Relaxed crystal structures

Sn3GeO5 (P21), relaxed in r2SCANh:
{"group": "P2_1", "cell": {"a": 5.383, "b": 10.032, "c": 5.484, "beta": 93.39}, "sites": [["Sn", "2a", 0.0007, 0, 0.0047], ["Sn", "2a", 0.0618, 0.7468, 0.5077], ["Sn", "2a", 0.4721, 0.2455, 0.0557], ["Ge", "2a", 0.4529, 0.0229, 0.5596], ["O", "2a", 0.1713, 0.6666, 0.857], ["O", "2a", 0.2408, 0.5764, 0.3618], ["O", "2a", 0.2816, 0.0873, 0.7993], ["O", "2a", 0.3225, 0.0925, 0.2868], ["O", "2a", 0.4227, 0.849, 0.5594]]}

ZrSn24Ge7O40 (P1), relaxed in r2SCANh:
{"group": "P1", "cell": {"a": 12.115, "b": 11.408, "c": 11.064, "alpha": 119.1, "beta": 116.05, "gamma": 77.7}, "sites": [["Sn", "1a", 0.4996, 0.9979, 0.2512], ["Sn", "1a", 0.0125, 0.5113, 0.2411], ["Sn", "1a", 0.4619, 0.2611, 0.1243], ["Sn", "1a", 0.0218, 0.7548, 0.1403], ["Sn", "1a", 0.2415, 0.7822, 0.0187], ["Sn", "1a", 0.2275, 0.2503, 0.206], ["Sn", "1a", 0.4971, 1.0063, 0.7425], ["Sn", "1a", -0.0202, 0.5173, 0.7664], ["Sn", "1a", 0.4581, 0.2671, 0.6286], ["Sn", "1a", 0.0264, 0.7598, 0.6524], ["Sn", "1a", 0.2415, 0.7655, 0.536], ["Sn", "1a", 0.2214, 0.2672, 0.7091], ["Sn", "1a", 0.9903, 1.004, 0.5036], ["Sn", "1a", 0.4749, 0.5068, 0.502], ["Sn", "1a", 0.9515, 0.2687, 0.3766], ["Sn", "1a", 0.522, 0.7609, 0.3863], ["Sn", "1a", 0.7644, 0.7527, 0.3075], ["Sn", "1a", 0.7265, 0.2662, 0.4763], ["Sn", "1a", 0.9656, 1.0281, 0.0369], ["Sn", "1a", 0.4666, 0.5153, 1.0127], ["Sn", "1a", 0.953, 0.2556, 0.8602], ["Sn", "1a", 0.5241, 0.7591, 0.8848], ["Sn", "1a", 0.7508, 0.7599, 0.789], ["Sn", "1a", 0.7333, 0.2796, 0.9846], ["Zr", "1a", 0.249, 0.9791, 0.3748], ["Ge", "1a", 0.2154, 0.4884, 0.0744], ["Ge", "1a", 0.2691, 0.9815, 0.9016], ["Ge", "1a", 0.2148, 0.4815, 0.5661], ["Ge", "1a", 0.7681, 0.9817, 0.6675], ["Ge", "1a", 0.7085, 0.4805, 0.3226], ["Ge", "1a", 0.7635, 0.9799, 0.1652], ["Ge", "1a", 0.7158, 0.487, 0.825], ["O", "1a", 0.4012, 0.3345, 0.3027], ["O", "1a", 0.0986, 0.8926, 0.1096], ["O", "1a", 0.3666, 0.4339, 0.0879], ["O", "1a", 0.0988, 0.9106, 0.3602], ["O", "1a", 0.3626, 0.9194, 0.5266], ["O", "1a", 0.1284, 0.422, 0.8785], ["O", "1a", 0.3506, 0.9044, 0.2497], ["O", "1a", 0.1567, 0.4155, 0.1437], ["O", "1a", 0.2789, 0.1568, 1.0024], ["O", "1a", 0.2006, 0.6624, 0.1594], ["O", "1a", 0.3987, 0.3486, 0.8088], ["O", "1a", 0.0703, 0.843, 0.548], ["O", "1a", 0.3682, 0.4337, 0.583], ["O", "1a", 0.1292, 0.9183, 0.8592], ["O", "1a", 0.3658, 0.9103, 0.0253], ["O", "1a", 0.1288, 0.4122, 0.3695], ["O", "1a", 0.3231, 0.9207, 0.7587], ["O", "1a", 0.1513, 0.4216, 0.6403], ["O", "1a", 0.2779, 0.1722, 0.5], ["O", "1a", 0.2017, 0.6568, 0.6422], ["O", "1a", 0.899, 0.3558, 0.5612], ["O", "1a", 0.5903, 0.8354, 0.2882], ["O", "1a", 0.8537, 0.4203, 0.3205], ["O", "1a", 0.6166, 0.9283, 0.5986], ["O", "1a", 0.8527, 0.9217, 0.8047], ["O", "1a", 0.6163, 0.4268, 0.1275], ["O", "1a", 0.8336, 0.9099, 0.5342], ["O", "1a", 0.6421, 0.4059, 0.3821], ["O", "1a", 0.7794, 0.1545, 0.2635], ["O", "1a", 0.7019, 0.6557, 0.4137], ["O", "1a", 0.9112, 0.349, 0.0539], ["O", "1a", 0.5779, 0.8418, 0.783], ["O", "1a", 0.8654, 0.4307, 0.8282], ["O", "1a", 0.612, 0.9273, 0.0897], ["O", "1a", 0.8449, 0.9089, 0.2906], ["O", "1a", 0.625, 0.4252, 0.6297], ["O", "1a", 0.8299, 0.9188, 0.0302], ["O", "1a", 0.6578, 0.4211, 0.8982], ["O", "1a", 0.7802, 0.157, 0.7595], ["O", "1a", 0.7059, 0.6628, 0.9068]]}

Sn24Ge7O37(SO3) (P1), relaxed in r2SCANh:
{"group": "P1", "cell": {"a": 11.892, "b": 11.467, "c": 11.012, "alpha": 117.82, "beta": 114.28, "gamma": 78.11}, "sites": [["Sn", "1a", 0.4996, 0.9979, 0.2512], ["Sn", "1a", -0.0181, 0.4901, 0.2429], ["Sn", "1a", 0.461, 0.262, 0.135], ["Sn", "1a", -0.003, 0.7242, 0.1017], ["Sn", "1a", 0.2101, 0.7608, -0.023], ["Sn", "1a", 0.2159, 0.239, 0.2082], ["Sn", "1a", 0.4705, 0.9981, 0.7612], ["Sn", "1a", -0.0178, 0.494, 0.739], ["Sn", "1a", 0.4693, 0.2631, 0.6441], ["Sn", "1a", 0.0251, 0.7479, 0.6352], ["Sn", "1a", 0.1985, 0.7569, 0.4495], ["Sn", "1a", 0.2184, 0.2516, 0.7293], ["Sn", "1a", 0.9725, 0.9855, 0.4735], ["Sn", "1a", 0.4502, 0.4972, 0.4984], ["Sn", "1a", 0.9417, 0.246, 0.3563], ["Sn", "1a", 0.519, 0.7618, 0.3951], ["Sn", "1a", 0.7495, 0.7499, 0.2847], ["Sn", "1a", 0.7134, 0.2622, 0.4683], ["Sn", "1a", 0.9547, 1.0051, 0.0092], ["Sn", "1a", 0.4563, 0.5057, 1.0052], ["Sn", "1a", 0.9431, 0.2479, 0.855], ["Sn", "1a", 0.497, 0.7549, 0.8716], ["Sn", "1a", 0.7383, 0.749, 0.777], ["Sn", "1a", 0.7115, 0.2641, 0.9632], ["S", "1a", 0.269, 1.0004, 0.4106], ["Ge", "1a", 0.2017, 0.4698, 0.0705], ["Ge", "1a", 0.2678, 0.9764, 0.9198], ["Ge", "1a", 0.2017, 0.464, 0.5663], ["Ge", "1a", 0.7651, 0.9724, 0.6511], ["Ge", "1a", 0.7019, 0.4725, 0.3081], ["Ge", "1a", 0.7393, 0.9782, 0.141], ["Ge", "1a", 0.7042, 0.478, 0.8082], ["O", "1a", 0.3904, 0.3262, 0.3032], ["O", "1a", 0.0609, 0.8474, 0.0456], ["O", "1a", 0.3582, 0.4256, 0.0892], ["O", "1a", 0.0583, 0.8416, 0.323], ["O", "1a", 0.3068, 0.9386, 0.5252], ["O", "1a", 0.1242, 0.4068, 0.8762], ["O", "1a", 0.3731, 0.9546, 0.3526], ["O", "1a", 0.1412, 0.395, 0.1381], ["O", "1a", 0.2652, 0.1472, 1.0051], ["O", "1a", 0.1786, 0.6391, 0.1478], ["O", "1a", 0.3928, 0.336, 0.811], ["O", "1a", 0.0834, 0.8589, 0.5713], ["O", "1a", 0.357, 0.4139, 0.5796], ["O", "1a", 0.1329, 0.8877, 0.8553], ["O", "1a", 0.3424, 0.9145, 0.059], ["O", "1a", 0.1156, 0.4004, 0.3745], ["O", "1a", 0.3529, 0.9146, 0.8056], ["O", "1a", 0.1401, 0.3913, 0.6358], ["O", "1a", 0.2856, 0.1484, 0.5101], ["O", "1a", 0.193, 0.6338, 0.6521], ["O", "1a", 0.8862, 0.3423, 0.5404], ["O", "1a", 0.5723, 0.8267, 0.2739], ["O", "1a", 0.8518, 0.4129, 0.3098], ["O", "1a", 0.6172, 0.9163, 0.5901], ["O", "1a", 0.8584, 0.9108, 0.7824], ["O", "1a", 0.6141, 0.4185, 0.116], ["O", "1a", 0.8239, 0.9047, 0.5073], ["O", "1a", 0.6292, 0.3939, 0.3605], ["O", "1a", 0.7615, 0.1486, 0.2374], ["O", "1a", 0.6905, 0.6439, 0.3946], ["O", "1a", 0.8882, 0.3376, 0.0415], ["O", "1a", 0.5599, 0.8241, 0.7632], ["O", "1a", 0.8528, 0.4142, 0.8089], ["O", "1a", 0.5859, 0.9275, 0.0689], ["O", "1a", 0.8128, 0.9096, 0.2674], ["O", "1a", 0.6139, 0.419, 0.616], ["O", "1a", 0.8028, 0.9134, 0.0012], ["O", "1a", 0.637, 0.4074, 0.8731], ["O", "1a", 0.7724, 0.1455, 0.7415], ["O", "1a", 0.6889, 0.6499, 0.8837]]}

Sn24Ge7O37(SeO3) (P1), relaxed in r2SCANh:
{"group": "P1", "cell": {"a": 11.939, "b": 11.507, "c": 10.993, "alpha": 118.17, "beta": 114.65, "gamma": 77.75}, "sites": [["Sn", "1a", 0.4996, 0.9979, 0.2512], ["Sn", "1a", -0.0252, 0.489, 0.2432], ["Sn", "1a", 0.4469, 0.2565, 0.126], ["Sn", "1a", -0.0123, 0.7226, 0.1039], ["Sn", "1a", 0.2225, 0.7818, 0.028], ["Sn", "1a", 0.2074, 0.2411, 0.2071], ["Sn", "1a", 0.4578, 0.9957, 0.7505], ["Sn", "1a", -0.026, 0.4962, 0.7427], ["Sn", "1a", 0.4633, 0.2586, 0.6391], ["Sn", "1a", 0.0275, 0.7484, 0.6553], ["Sn", "1a", 0.1923, 0.7512, 0.458], ["Sn", "1a", 0.2112, 0.2553, 0.7246], ["Sn", "1a", 0.9639, 0.9808, 0.4802], ["Sn", "1a", 0.4478, 0.4947, 0.4974], ["Sn", "1a", 0.9387, 0.2465, 0.3603], ["Sn", "1a", 0.5146, 0.7553, 0.3889], ["Sn", "1a", 0.7427, 0.7458, 0.2801], ["Sn", "1a", 0.7098, 0.2618, 0.4691], ["Sn", "1a", 0.9454, 1.0038, 0.0081], ["Sn", "1a", 0.4544, 0.5028, 1.0033], ["Sn", "1a", 0.9361, 0.2462, 0.8544], ["Sn", "1a", 0.486, 0.7592, 0.8711], ["Sn", "1a", 0.7284, 0.7466, 0.7761], ["Sn", "1a", 0.7052, 0.2615, 0.9623], ["Se", "1a", 0.2308, 0.9968, 0.391], ["Ge", "1a", 0.1953, 0.4692, 0.0691], ["Ge", "1a", 0.2604, 0.9782, 0.9166], ["Ge", "1a", 0.2002, 0.4661, 0.5677], ["Ge", "1a", 0.7556, 0.97, 0.6483], ["Ge", "1a", 0.698, 0.4706, 0.311], ["Ge", "1a", 0.7353, 0.9785, 0.1433], ["Ge", "1a", 0.6973, 0.4776, 0.8109], ["O", "1a", 0.3833, 0.3239, 0.3011], ["O", "1a", 0.0525, 0.8521, 0.0575], ["O", "1a", 0.351, 0.4236, 0.0869], ["O", "1a", 0.0526, 0.8368, 0.3284], ["O", "1a", 0.2994, 0.9275, 0.5182], ["O", "1a", 0.1183, 0.4051, 0.8733], ["O", "1a", 0.3157, 0.9223, 0.2817], ["O", "1a", 0.1337, 0.3955, 0.1354], ["O", "1a", 0.2625, 0.1502, 1.0015], ["O", "1a", 0.1706, 0.6383, 0.1469], ["O", "1a", 0.3873, 0.3339, 0.8085], ["O", "1a", 0.0754, 0.8535, 0.5764], ["O", "1a", 0.3548, 0.4141, 0.5807], ["O", "1a", 0.1264, 0.8997, 0.8688], ["O", "1a", 0.3478, 0.919, 0.0546], ["O", "1a", 0.1147, 0.4006, 0.3736], ["O", "1a", 0.341, 0.9129, 0.7962], ["O", "1a", 0.1358, 0.397, 0.6365], ["O", "1a", 0.2843, 0.1521, 0.4984], ["O", "1a", 0.1934, 0.636, 0.6525], ["O", "1a", 0.8843, 0.3394, 0.5449], ["O", "1a", 0.5647, 0.8224, 0.2675], ["O", "1a", 0.8489, 0.4131, 0.3151], ["O", "1a", 0.6052, 0.9176, 0.5816], ["O", "1a", 0.8449, 0.9082, 0.7806], ["O", "1a", 0.6103, 0.4152, 0.1177], ["O", "1a", 0.8159, 0.9001, 0.5052], ["O", "1a", 0.6293, 0.3978, 0.3708], ["O", "1a", 0.7608, 0.1482, 0.2404], ["O", "1a", 0.6856, 0.6429, 0.3938], ["O", "1a", 0.8826, 0.3342, 0.0427], ["O", "1a", 0.5513, 0.8259, 0.7625], ["O", "1a", 0.8459, 0.4135, 0.8119], ["O", "1a", 0.5807, 0.9332, 0.0741], ["O", "1a", 0.8072, 0.9071, 0.2676], ["O", "1a", 0.6075, 0.4143, 0.617], ["O", "1a", 0.7953, 0.9107, 0.0007], ["O", "1a", 0.632, 0.4088, 0.8783], ["O", "1a", 0.7661, 0.1428, 0.7394], ["O", "1a", 0.6812, 0.6492, 0.8838]]}

TiSn24Ge7O40 (P1), relaxed in r2SCANh:
{"group": "P1", "cell": {"a": 11.804, "b": 11.439, "c": 10.982, "alpha": 118.62, "beta": 114.2, "gamma": 78.6}, "sites": [["Sn", "1a", 0.4996, 0.9979, 0.2512], ["Sn", "1a", 0.0019, 0.4993, 0.2502], ["Sn", "1a", 0.4704, 0.2533, 0.1184], ["Sn", "1a", 0.0295, 0.7509, 0.1375], ["Sn", "1a", 0.2636, 0.7529, 0.0341], ["Sn", "1a", 0.2373, 0.2547, 0.2197], ["Sn", "1a", 0.5031, 0.9994, 0.7548], ["Sn", "1a", 0.0009, 0.5006, 0.7517], ["Sn", "1a", 0.472, 0.2581, 0.6223], ["Sn", "1a", 0.0297, 0.7558, 0.6416], ["Sn", "1a", 0.2639, 0.7538, 0.5417], ["Sn", "1a", 0.2375, 0.2578, 0.7215], ["Sn", "1a", 1.002, 0.9981, 0.5004], ["Sn", "1a", 0.5016, 0.5004, 0.5001], ["Sn", "1a", 0.9688, 0.2539, 0.3689], ["Sn", "1a", 0.5318, 0.7553, 0.3915], ["Sn", "1a", 0.7666, 0.7545, 0.2923], ["Sn", "1a", 0.7367, 0.2551, 0.472], ["Sn", "1a", 1.0005, 1.001, 0.0065], ["Sn", "1a", 0.5001, 0.5021, 1.005], ["Sn", "1a", 0.97, 0.2528, 0.8675], ["Sn", "1a", 0.5324, 0.7528, 0.8907], ["Sn", "1a", 0.7661, 0.755, 0.7917], ["Sn", "1a", 0.7368, 0.2562, 0.9709], ["Ti", "1a", 0.2728, 0.9781, 0.4042], ["Ge", "1a", 0.2277, 0.4778, 0.0747], ["Ge", "1a", 0.2735, 0.9781, 0.9063], ["Ge", "1a", 0.228, 0.478, 0.5743], ["Ge", "1a", 0.7755, 0.977, 0.6593], ["Ge", "1a", 0.727, 0.4772, 0.3255], ["Ge", "1a", 0.7731, 0.9771, 0.1583], ["Ge", "1a", 0.7282, 0.4781, 0.826], ["O", "1a", 0.4151, 0.3336, 0.3053], ["O", "1a", 0.0871, 0.8348, 0.0359], ["O", "1a", 0.3811, 0.4249, 0.0864], ["O", "1a", 0.1145, 0.9205, 0.3422], ["O", "1a", 0.3656, 0.9149, 0.5382], ["O", "1a", 0.143, 0.4126, 0.8799], ["O", "1a", 0.3422, 0.9026, 0.262], ["O", "1a", 0.163, 0.4084, 0.1442], ["O", "1a", 0.2899, 0.1518, 1.0023], ["O", "1a", 0.2115, 0.6514, 0.1515], ["O", "1a", 0.4155, 0.3371, 0.8084], ["O", "1a", 0.0855, 0.8324, 0.5332], ["O", "1a", 0.3819, 0.4273, 0.5874], ["O", "1a", 0.1205, 0.9255, 0.8441], ["O", "1a", 0.36, 0.9111, 0.0336], ["O", "1a", 0.1429, 0.4122, 0.3797], ["O", "1a", 0.3371, 0.9093, 0.7665], ["O", "1a", 0.1627, 0.4106, 0.645], ["O", "1a", 0.2934, 0.1563, 0.504], ["O", "1a", 0.2121, 0.652, 0.6504], ["O", "1a", 0.9145, 0.3347, 0.5561], ["O", "1a", 0.5898, 0.835, 0.2864], ["O", "1a", 0.8798, 0.4234, 0.3353], ["O", "1a", 0.6226, 0.9241, 0.5957], ["O", "1a", 0.8601, 0.9136, 0.791], ["O", "1a", 0.6416, 0.4134, 0.131], ["O", "1a", 0.8423, 0.9045, 0.5226], ["O", "1a", 0.6615, 0.4064, 0.3931], ["O", "1a", 0.7897, 0.1507, 0.2536], ["O", "1a", 0.7114, 0.6507, 0.4061], ["O", "1a", 0.9157, 0.3332, 0.0553], ["O", "1a", 0.5877, 0.8329, 0.7845], ["O", "1a", 0.8809, 0.4238, 0.8356], ["O", "1a", 0.6196, 0.9243, 0.0921], ["O", "1a", 0.855, 0.9125, 0.289], ["O", "1a", 0.6429, 0.4151, 0.6315], ["O", "1a", 0.8403, 0.9074, 0.0216], ["O", "1a", 0.6631, 0.4089, 0.8951], ["O", "1a", 0.7907, 0.1508, 0.7528], ["O", "1a", 0.7131, 0.6519, 0.906]]}

TiSn24Ge7O40 (P1), relaxed in HSEsol:
{"group": "P1", "cell": {"a": 11.681, "b": 11.293, "c": 10.893, "alpha": 118.76, "beta": 113.99, "gamma": 78.64}, "sites": [["Sn", "1a", 0.4996, 0.9979, 0.2512], ["Sn", "1a", 0.0036, 0.4992, 0.2539], ["Sn", "1a", 0.4742, 0.2506, 0.1209], ["Sn", "1a", 0.0275, 0.7485, 0.1361], ["Sn", "1a", 0.2636, 0.7484, 0.0322], ["Sn", "1a", 0.239, 0.25, 0.2207], ["Sn", "1a", 0.5023, 0.9994, 0.7545], ["Sn", "1a", 0.0033, 0.5006, 0.7552], ["Sn", "1a", 0.4758, 0.2547, 0.6243], ["Sn", "1a", 0.0281, 0.7525, 0.6399], ["Sn", "1a", 0.2637, 0.7499, 0.5388], ["Sn", "1a", 0.2393, 0.2529, 0.7225], ["Sn", "1a", 1.0005, 0.9982, 0.501], ["Sn", "1a", 0.5034, 0.5002, 0.5036], ["Sn", "1a", 0.9728, 0.251, 0.3714], ["Sn", "1a", 0.5294, 0.7528, 0.3897], ["Sn", "1a", 0.7662, 0.7496, 0.2897], ["Sn", "1a", 0.7385, 0.2506, 0.4732], ["Sn", "1a", 1.0004, 1.0009, 0.0061], ["Sn", "1a", 0.5027, 0.5017, 1.0075], ["Sn", "1a", 0.9738, 0.2502, 0.8702], ["Sn", "1a", 0.53, 0.7501, 0.8888], ["Sn", "1a", 0.7658, 0.7504, 0.7893], ["Sn", "1a", 0.7386, 0.2513, 0.972], ["Ti", "1a", 0.2724, 0.9751, 0.4027], ["Ge", "1a", 0.2294, 0.4749, 0.0765], ["Ge", "1a", 0.2736, 0.9752, 0.9053], ["Ge", "1a", 0.2298, 0.4749, 0.5759], ["Ge", "1a", 0.7754, 0.9743, 0.6582], ["Ge", "1a", 0.7288, 0.4744, 0.3271], ["Ge", "1a", 0.773, 0.9743, 0.1572], ["Ge", "1a", 0.7299, 0.4753, 0.8277], ["O", "1a", 0.4155, 0.3338, 0.3068], ["O", "1a", 0.0887, 0.8354, 0.0387], ["O", "1a", 0.3839, 0.4228, 0.0877], ["O", "1a", 0.1138, 0.9186, 0.3427], ["O", "1a", 0.3656, 0.9104, 0.536], ["O", "1a", 0.144, 0.408, 0.8807], ["O", "1a", 0.344, 0.8989, 0.2615], ["O", "1a", 0.163, 0.4046, 0.1449], ["O", "1a", 0.2908, 0.1506, 1.0027], ["O", "1a", 0.212, 0.6502, 0.1532], ["O", "1a", 0.4159, 0.3369, 0.8096], ["O", "1a", 0.0869, 0.8331, 0.536], ["O", "1a", 0.3847, 0.4248, 0.5883], ["O", "1a", 0.1196, 0.9231, 0.8445], ["O", "1a", 0.3607, 0.9067, 0.0321], ["O", "1a", 0.1438, 0.4073, 0.3804], ["O", "1a", 0.339, 0.9056, 0.7657], ["O", "1a", 0.1628, 0.4066, 0.6457], ["O", "1a", 0.2944, 0.1541, 0.5041], ["O", "1a", 0.2129, 0.6506, 0.652], ["O", "1a", 0.915, 0.3353, 0.5576], ["O", "1a", 0.5911, 0.8353, 0.2886], ["O", "1a", 0.8827, 0.4214, 0.3364], ["O", "1a", 0.6214, 0.9222, 0.5958], ["O", "1a", 0.8609, 0.9089, 0.7888], ["O", "1a", 0.6428, 0.4088, 0.1316], ["O", "1a", 0.8437, 0.9011, 0.5212], ["O", "1a", 0.6616, 0.4028, 0.3939], ["O", "1a", 0.7908, 0.1496, 0.2542], ["O", "1a", 0.7119, 0.6496, 0.4076], ["O", "1a", 0.9159, 0.3335, 0.0569], ["O", "1a", 0.5888, 0.8333, 0.7866], ["O", "1a", 0.8837, 0.4218, 0.837], ["O", "1a", 0.6184, 0.9224, 0.0923], ["O", "1a", 0.8556, 0.9079, 0.287], ["O", "1a", 0.6439, 0.4105, 0.6323], ["O", "1a", 0.8417, 0.9038, 0.0204], ["O", "1a", 0.663, 0.4051, 0.8958], ["O", "1a", 0.7918, 0.1497, 0.7535], ["O", "1a", 0.7135, 0.6508, 0.9077]]}

Sn3GeO5 (P21), relaxed in HSEsol:
{"group": "P2_1", "cell": {"a": 5.336, "b": 9.898, "c": 5.438, "beta": 93.76}, "sites": [["Sn", "2a", 0.0036, 0, 0.0026], ["Sn", "2a", 0.0559, 0.7493, 0.5091], ["Sn", "2a", 0.4737, 0.2497, 0.0522], ["Ge", "2a", 0.4555, 0.0251, 0.5575], ["O", "2a", 0.1719, 0.6665, 0.8576], ["O", "2a", 0.2358, 0.5777, 0.3616], ["O", "2a", 0.2833, 0.0913, 0.797], ["O", "2a", 0.3212, 0.0959, 0.2841], ["O", "2a", 0.4225, 0.8497, 0.5577]]}

Sn24Ge7SiO40 (P1), relaxed in r2SCANh:
{"group": "P1", "cell": {"a": 11.795, "b": 11.411, "c": 10.944, "alpha": 118.62, "beta": 114.42, "gamma": 78.62}, "sites": [["Sn", "1a", 0.4996, 0.9979, 0.2512], ["Sn", "1a", -0.0056, 0.4961, 0.2474], ["Sn", "1a", 0.4653, 0.2485, 0.1134], ["Sn", "1a", 0.0329, 0.7541, 0.1478], ["Sn", "1a", 0.2626, 0.7538, 0.0444], ["Sn", "1a", 0.2314, 0.249, 0.2146], ["Sn", "1a", 0.4947, 0.9961, 0.7501], ["Sn", "1a", -0.0049, 0.4962, 0.7481], ["Sn", "1a", 0.4628, 0.2425, 0.6085], ["Sn", "1a", 0.0289, 0.7466, 0.6392], ["Sn", "1a", 0.2562, 0.7539, 0.5322], ["Sn", "1a", 0.23, 0.2465, 0.7121], ["Sn", "1a", 0.9873, 0.9986, 0.5089], ["Sn", "1a", 0.4936, 0.4952, 0.4973], ["Sn", "1a", 0.9654, 0.2488, 0.3646], ["Sn", "1a", 0.5248, 0.7501, 0.3868], ["Sn", "1a", 0.7574, 0.7484, 0.283], ["Sn", "1a", 0.7311, 0.2515, 0.466], ["Sn", "1a", 0.9967, 0.9952, 0.0021], ["Sn", "1a", 0.4952, 0.4927, 0.9918], ["Sn", "1a", 0.966, 0.2498, 0.8662], ["Sn", "1a", 0.5263, 0.7488, 0.8868], ["Sn", "1a", 0.7594, 0.7503, 0.7864], ["Sn", "1a", 0.7317, 0.2487, 0.9657], ["Si", "1a", 0.2741, 0.9699, 0.4067], ["Ge", "1a", 0.2227, 0.471, 0.0693], ["Ge", "1a", 0.2695, 0.9735, 0.9038], ["Ge", "1a", 0.2226, 0.4717, 0.5694], ["Ge", "1a", 0.7691, 0.9733, 0.6547], ["Ge", "1a", 0.7221, 0.4731, 0.3201], ["Ge", "1a", 0.7701, 0.974, 0.1546], ["Ge", "1a", 0.7224, 0.4727, 0.8211], ["O", "1a", 0.41, 0.3284, 0.3004], ["O", "1a", 0.0814, 0.8277, 0.0295], ["O", "1a", 0.3758, 0.4178, 0.0794], ["O", "1a", 0.1315, 0.9204, 0.3446], ["O", "1a", 0.3559, 0.9114, 0.5305], ["O", "1a", 0.136, 0.4065, 0.8742], ["O", "1a", 0.3322, 0.9061, 0.2748], ["O", "1a", 0.1565, 0.4017, 0.1378], ["O", "1a", 0.2836, 0.1478, 0.9967], ["O", "1a", 0.2092, 0.645, 0.1506], ["O", "1a", 0.4094, 0.3239, 0.7972], ["O", "1a", 0.0781, 0.8303, 0.5303], ["O", "1a", 0.3749, 0.4158, 0.5781], ["O", "1a", 0.117, 0.9189, 0.8404], ["O", "1a", 0.3562, 0.9117, 0.0371], ["O", "1a", 0.1358, 0.4076, 0.3742], ["O", "1a", 0.3331, 0.9044, 0.7633], ["O", "1a", 0.1577, 0.4009, 0.6373], ["O", "1a", 0.2879, 0.1327, 0.4943], ["O", "1a", 0.2086, 0.6459, 0.649], ["O", "1a", 0.9099, 0.3293, 0.5517], ["O", "1a", 0.5795, 0.8286, 0.278], ["O", "1a", 0.8756, 0.42, 0.3316], ["O", "1a", 0.6163, 0.9195, 0.5901], ["O", "1a", 0.8564, 0.9074, 0.7836], ["O", "1a", 0.636, 0.4074, 0.1246], ["O", "1a", 0.8324, 0.9053, 0.5138], ["O", "1a", 0.6568, 0.4046, 0.3898], ["O", "1a", 0.7839, 0.1483, 0.2478], ["O", "1a", 0.7073, 0.6475, 0.3979], ["O", "1a", 0.9099, 0.3286, 0.052], ["O", "1a", 0.5805, 0.8291, 0.7794], ["O", "1a", 0.8762, 0.4205, 0.833], ["O", "1a", 0.6171, 0.9197, 0.0917], ["O", "1a", 0.8574, 0.9104, 0.2859], ["O", "1a", 0.6374, 0.4088, 0.6256], ["O", "1a", 0.8334, 0.9044, 0.0145], ["O", "1a", 0.6575, 0.4024, 0.8897], ["O", "1a", 0.7844, 0.1473, 0.7487], ["O", "1a", 0.7068, 0.6469, 0.9007]]}

Sn24Ge7O36(CO4) (P1), relaxed in r2SCANh:
{"group": "P1", "cell": {"a": 12.228, "b": 11.338, "c": 11.088, "alpha": 118.97, "beta": 116.8, "gamma": 77.56}, "sites": [["Sn", "1a", 0.4996, 0.9979, 0.2512], ["Sn", "1a", -0.0473, 0.4957, 0.2656], ["Sn", "1a", 0.4445, 0.247, 0.1343], ["Sn", "1a", 0.0179, 0.7608, 0.1917], ["Sn", "1a", 0.2241, 0.7754, 0.0846], ["Sn", "1a", 0.2045, 0.243, 0.2058], ["Sn", "1a", 0.4586, 1.0034, 0.7841], ["Sn", "1a", -0.0473, 0.4969, 0.7692], ["Sn", "1a", 0.4339, 0.221, 0.613], ["Sn", "1a", 0.0264, 0.7382, 0.6641], ["Sn", "1a", 0.2154, 0.7653, 0.522], ["Sn", "1a", 0.1974, 0.2329, 0.7028], ["Sn", "1a", 0.9488, 0.9996, 0.5344], ["Sn", "1a", 0.4482, 0.4901, 0.5156], ["Sn", "1a", 0.9422, 0.247, 0.3817], ["Sn", "1a", 0.484, 0.7694, 0.4082], ["Sn", "1a", 0.7129, 0.7352, 0.2907], ["Sn", "1a", 0.7074, 0.2518, 0.467], ["Sn", "1a", 0.9468, 0.9978, 0.0222], ["Sn", "1a", 0.4472, 0.4819, 0.9958], ["Sn", "1a", 0.9427, 0.2431, 0.8838], ["Sn", "1a", 0.5049, 0.7417, 0.9142], ["Sn", "1a", 0.706, 0.7438, 0.7828], ["Sn", "1a", 0.705, 0.2466, 0.9605], ["C", "1a", 0.2708, 0.9567, 0.4412], ["Ge", "1a", 0.1984, 0.462, 0.066], ["Ge", "1a", 0.2571, 0.9694, 0.9052], ["Ge", "1a", 0.1973, 0.4601, 0.5671], ["Ge", "1a", 0.7519, 0.9645, 0.6641], ["Ge", "1a", 0.6945, 0.4626, 0.3149], ["Ge", "1a", 0.762, 0.97, 0.1699], ["Ge", "1a", 0.6985, 0.4632, 0.8188], ["O", "1a", 0.3823, 0.3264, 0.3078], ["O", "1a", 0.0476, 0.8428, 0.0744], ["O", "1a", 0.3488, 0.4066, 0.0766], ["O", "1a", 0.158, 0.9056, 0.4013], ["O", "1a", 0.3602, 0.9076, 0.5446], ["O", "1a", 0.1063, 0.3999, 0.8707], ["O", "1a", 0.3078, 0.905, 0.323], ["O", "1a", 0.1391, 0.4009, 0.1412], ["O", "1a", 0.2637, 0.1457, 1.008], ["O", "1a", 0.1916, 0.6379, 0.1451], ["O", "1a", 0.3787, 0.307, 0.7945], ["O", "1a", 0.0458, 0.8299, 0.5447], ["O", "1a", 0.3446, 0.3945, 0.5707], ["O", "1a", 0.1217, 0.9043, 0.8623], ["O", "1a", 0.3862, 0.9059, 0.0155], ["O", "1a", 0.1038, 0.4003, 0.3719], ["O", "1a", 0.2916, 0.9225, 0.7489], ["O", "1a", 0.1368, 0.3856, 0.6298], ["O", "1a", 0.2688, 0.0954, 0.5061], ["O", "1a", 0.197, 0.6356, 0.6581], ["O", "1a", 0.8816, 0.3351, 0.5599], ["O", "1a", 0.543, 0.8281, 0.2871], ["O", "1a", 0.8452, 0.407, 0.3255], ["O", "1a", 0.6053, 0.9155, 0.6103], ["O", "1a", 0.8562, 0.8985, 0.7882], ["O", "1a", 0.6036, 0.4006, 0.118], ["O", "1a", 0.7952, 0.9043, 0.5097], ["O", "1a", 0.6317, 0.3955, 0.3819], ["O", "1a", 0.7615, 0.1458, 0.2564], ["O", "1a", 0.6903, 0.6379, 0.3976], ["O", "1a", 0.8808, 0.3312, 0.0585], ["O", "1a", 0.54, 0.8308, 0.8061], ["O", "1a", 0.8495, 0.4074, 0.8301], ["O", "1a", 0.6253, 0.9052, 0.1313], ["O", "1a", 0.8868, 0.9176, 0.296], ["O", "1a", 0.6109, 0.4021, 0.6217], ["O", "1a", 0.7948, 0.9056, 0.0093], ["O", "1a", 0.6345, 0.3973, 0.8853], ["O", "1a", 0.7659, 0.1415, 0.7574], ["O", "1a", 0.6961, 0.6398, 0.9006]]}
